Relaxed structures: R-3 CaMgC2O6(10-14) on P21 Te2O5(100)

1 cell of CaMgC2O6(10-14) on 1 of Te2O5(100), with [1-210] along [010]; the film is strained by +3.4% and −2.5% in the plane and +0.3% along its normal. The learned potential PET-MAD placed the film on the substrate, for up to three pairs of terminations. DFT then relaxed up to 6 Å on each side of the interface, with the rest of the substrate held and the rest of the film rigid, and the same atoms of each slab alone.

The interface (14 C, 7 Ca, 7 Mg, 82 O and 16 Te atoms), relaxed in r2SCAN+rVV10:
126
Lattice="4.6808 0 0 0 7.9026 0 0 0 53.76" pbc="T T F"
O 1.704 5.208 6.616
O 0.927 2.917 7.807
Te 1.797 4.562 8.275
Te 0.091 1.402 8.829
O 2.829 6.149 8.832
O 1.78 0.601 8.996
O 3.09 3.527 9.298
O 0.649 5.089 9.736
O 4.097 0.105 10.37
O 0.486 2.457 10.41
Te 2.425 7.148 10.414
Te 4.166 3.996 10.928
O 3.304 5.565 11.44
O 3.054 2.798 11.969
O 0.733 4.26 12.361
O 0.985 1.481 13.002
Te 1.836 3.074 13.441
O 2.779 4.661 13.943
Te 0.009 7.883 14.026
O 1.652 6.994 14.112
O 3.064 2.071 14.582
O 0.724 3.552 14.972
O 3.993 6.532 15.443
Te 2.35 5.642 15.528
O 0.438 0.962 15.612
Te 4.176 2.549 16.113
O 3.325 4.142 16.552
O 3.051 1.407 17.178
O 0.71 2.811 17.559
O 0.985 0.075 18.186
Te 1.836 1.668 18.624
O 2.779 3.255 19.126
Te 0.009 6.478 19.21
O 1.652 5.588 19.295
O 3.064 0.666 19.766
O 0.724 2.146 20.155
O 3.993 5.126 20.626
Te 2.35 4.237 20.711
O 0.438 7.459 20.795
Te 4.176 1.143 21.296
O 3.325 2.736 21.735
O 3.022 7.893 22.323
O 0.686 1.379 22.785
O 0.999 6.52 23.309
Te 1.836 0.205 23.809
O 2.81 1.772 24.321
O 1.719 4.11 24.398
Te 0.065 5.02 24.358
O 3.135 7.091 24.857
O 0.761 0.644 25.416
O 4.059 3.646 25.768
Te 2.375 2.832 25.851
O 0.583 5.985 25.929
Te 4.146 7.481 26.47
O 3.325 1.234 26.949
O 3.114 6.374 27.453
O 0.672 0.075 28.098
O 1.596 4.338 28.633
O 4.239 3.623 29.139
C 0.841 3.53 29.234
Mg 3.204 5.394 29.16
C 0.939 7.26 29.188
Ca 3.307 1.49 29.3
O 2.083 7.378 29.701
O 0.047 6.571 29.763
O 1.317 2.534 29.941
O 2.77 5.102 31.184
O 4.056 1.194 31.451
Mg 0.955 2.388 32.05
C 3.324 4.244 31.96
O 4.606 4.19 32.048
Ca 0.993 6.381 32.013
C 3.291 0.484 32.209
O 2.028 0.646 32.176
O 2.6 3.458 32.675
O 3.797 7.467 32.949
O 0.391 2.015 34.008
O 1.699 6.025 34.259
C 0.915 1.195 34.851
Ca 3.263 3.262 34.936
O 4.331 5.409 34.895
Mg 3.263 7.213 34.935
O 2.195 1.115 34.968
C 0.929 5.325 35.016
O 0.148 0.494 35.611
O 1.448 4.502 35.857
O 2.731 6.801 36.88
O 4.039 2.909 37.13
C 3.255 5.981 37.722
Ca 0.922 0.146 37.807
O 1.991 2.292 37.767
Mg 0.923 4.097 37.806
O 4.535 5.901 37.84
C 3.27 2.209 37.887
O 2.489 5.28 38.482
O 3.788 1.385 38.728
O 0.391 3.685 39.751
O 1.699 7.695 40.001
C 0.915 2.864 40.593
O 4.331 7.079 40.638
Mg 3.263 0.98 40.677
O 2.195 2.784 40.711
Ca 3.263 4.932 40.678
C 0.929 6.995 40.758
O 0.148 2.164 41.353
O 1.448 6.172 41.599
O 2.752 0.645 42.653
O 3.987 4.723 42.901
O 1.957 4.051 43.491
C 3.275 7.709 43.471
Ca 0.97 1.874 43.565
C 3.229 3.946 43.575
Mg 0.912 5.84 43.571
O 4.548 7.649 43.605
O 2.527 6.962 44.2
O 3.728 3.007 44.306
O 0.382 5.453 45.511
O 1.58 1.661 45.855
Mg 3.254 2.787 46.262
C 0.874 4.581 46.342
Ca 3.271 6.679 46.385
C 0.831 0.823 46.51
O 4.226 1 46.493
O 2.162 4.523 46.473
O 0.111 3.844 47.024
O 1.311 7.717 47.1

The strained slab of R-3 CaMgC2O6(10-14) alone (14 C, 7 Ca, 7 Mg and 42 O atoms), relaxed in r2SCAN+rVV10:
70
Lattice="4.6808 0 0 0 7.9026 0 0 0 32" pbc="T T F"
O 0.55 0.483 6.72
O 1.743 4.357 6.782
O 4.373 3.667 7.333
O 2.312 7.19 7.329
C 1.024 7.371 7.309
Ca 3.257 1.509 7.421
C 0.982 3.614 7.463
Mg 3.287 5.403 7.545
O 0.272 6.534 7.961
O 1.477 2.744 8.295
O 2.804 5.185 9.503
O 4.006 1.231 9.601
O 1.982 0.548 10.199
Mg 0.941 2.357 10.233
C 3.304 4.25 10.238
Ca 0.884 6.322 10.248
C 3.258 0.484 10.332
O 4.578 4.146 10.323
O 2.547 3.47 10.913
O 3.78 7.544 11.148
O 0.401 2.017 12.203
O 1.708 6.028 12.453
C 0.924 1.197 13.045
Ca 3.272 3.265 13.13
O 4.341 5.411 13.09
Mg 3.273 7.215 13.129
O 2.204 1.117 13.162
C 0.939 5.327 13.21
O 0.158 0.496 13.805
O 1.458 4.504 14.051
O 2.741 6.803 15.074
O 4.048 2.911 15.324
C 3.265 5.983 15.916
Ca 0.932 0.148 16.001
O 2 2.295 15.961
Mg 0.932 4.099 16
O 4.545 5.903 16.034
C 3.279 2.211 16.081
O 2.498 5.282 16.677
O 3.798 1.388 16.922
O 0.401 3.687 17.945
O 1.708 7.697 18.195
C 0.924 2.866 18.787
O 4.341 7.081 18.832
Mg 3.273 0.982 18.871
O 2.204 2.786 18.905
Ca 3.272 4.934 18.872
C 0.939 6.997 18.952
O 0.158 2.166 19.548
O 1.458 6.174 19.793
O 2.761 0.647 20.847
O 3.996 4.725 21.095
O 1.967 4.053 21.686
C 3.284 7.711 21.665
Ca 0.98 1.877 21.76
C 3.239 3.948 21.77
Mg 0.922 5.842 21.765
O 4.558 7.651 21.799
O 2.536 6.965 22.394
O 3.737 3.009 22.5
O 0.391 5.455 23.705
O 1.589 1.663 24.05
Mg 3.263 2.789 24.456
C 0.884 4.583 24.536
Ca 3.281 6.682 24.579
C 0.841 0.825 24.704
O 4.236 1.002 24.687
O 2.171 4.525 24.668
O 0.12 3.846 25.218
O 1.321 7.719 25.294

The interface (14 C, 7 Ca, 7 Mg, 82 O and 16 Te atoms), relaxed in r2SCAN+rVV10:
126
Lattice="4.6808 0 0 0 7.9026 0 0 0 56" pbc="T T F"
O 2.295 4.751 7.554
O 0.811 2.86 8.816
Te 1.845 4.409 9.245
O 2.746 6.081 9.787
Te 4.62 1.364 9.851
O 1.593 0.471 9.955
O 3.033 3.404 10.381
O 0.617 5 10.661
O 3.911 0.094 11.38
O 0.459 2.379 11.428
Te 2.284 7.048 11.377
Te 4.17 3.946 11.937
O 3.298 5.524 12.398
O 3.079 2.778 13.024
O 0.756 4.254 13.345
O 0.985 1.481 14.023
Te 1.836 3.074 14.462
O 2.779 4.661 14.963
Te 0.009 7.883 15.047
O 1.652 6.994 15.133
O 3.064 2.071 15.603
O 0.724 3.552 15.992
Te 2.35 5.642 16.549
O 3.993 6.532 16.463
O 0.438 0.962 16.633
Te 4.176 2.549 17.134
O 3.325 4.142 17.573
O 3.051 1.407 18.199
O 0.71 2.811 18.58
O 0.985 0.075 19.206
Te 1.836 1.668 19.645
O 2.779 3.255 20.147
Te 0.009 6.478 20.23
O 1.652 5.588 20.316
O 3.064 0.666 20.787
O 0.724 2.146 21.176
O 3.993 5.126 21.647
Te 2.35 4.237 21.732
O 0.438 7.459 21.816
Te 4.176 1.143 22.317
O 3.325 2.736 22.756
O 3.131 0.02 23.519
O 0.813 1.456 23.655
O 0.981 6.644 24.528
Te 1.816 0.366 24.876
O 2.707 1.984 25.404
O 1.377 4.22 25.556
Te 4.492 5.237 25.571
O 0.49 0.938 26.162
O 2.897 7.292 26.261
Te 2.135 2.911 27.004
O 3.708 3.958 26.989
O 0.288 6.166 27.218
Te 4.241 0.035 27.579
O 3.229 1.538 28.001
O 0.925 0.482 28.67
O 3.638 7.024 29.651
O 2.488 3.41 29.934
C 2.945 2.373 30.526
Ca 0.417 4.357 30.455
O 1.594 6.44 30.456
C 2.855 6.385 30.49
Mg 0.573 0.4 30.583
O 4.218 2.202 30.608
O 2.181 1.512 31.106
O 3.446 5.688 31.387
O 0.023 0.117 32.524
O 1.227 4.133 32.666
Ca 2.839 1.304 33.347
O 3.893 3.462 33.304
Mg 2.845 5.252 33.325
C 0.53 7.123 33.297
C 0.49 3.382 33.406
O 1.806 7.042 33.4
O 4.459 6.357 33.999
O 1.015 2.521 34.207
O 2.319 4.904 35.287
O 3.627 1.011 35.537
C 2.843 4.083 36.13
O 1.579 0.395 36.174
Mg 0.511 2.199 36.214
O 4.123 4.003 36.247
Ca 0.51 6.151 36.214
C 2.858 0.311 36.294
O 2.077 3.383 36.89
O 3.377 7.391 37.135
O 4.66 1.787 38.158
O 1.286 5.798 38.409
C 0.503 0.967 39.001
O 3.919 5.181 39.045
O 1.783 0.887 39.118
Ca 2.851 3.035 39.086
Mg 2.851 6.985 39.085
C 0.517 5.097 39.166
O 4.417 0.266 39.761
O 1.036 4.274 40.007
O 2.319 6.573 41.029
O 3.627 2.681 41.28
O 1.579 2.064 41.917
C 2.843 5.753 41.872
C 2.858 1.981 42.037
Mg 0.511 3.869 41.956
O 4.123 5.673 41.989
Ca 0.51 7.821 41.957
O 2.077 5.052 42.632
O 3.377 1.158 42.878
O 4.68 3.533 43.931
O 1.234 7.611 44.179
C 0.522 2.695 44.749
Mg 2.841 0.826 44.849
Ca 2.899 4.763 44.844
O 3.885 6.94 44.77
O 1.796 2.634 44.884
C 0.477 6.834 44.854
O 4.455 1.948 45.478
O 0.975 5.896 45.585
O 2.31 0.439 46.79
O 3.508 4.55 47.134
Mg 0.501 5.676 47.541
C 2.803 7.47 47.621
Ca 0.519 1.665 47.664
C 2.76 3.711 47.788
O 1.474 3.889 47.772
O 4.09 7.412 47.752
O 2.039 6.732 48.303
O 3.24 2.703 48.378
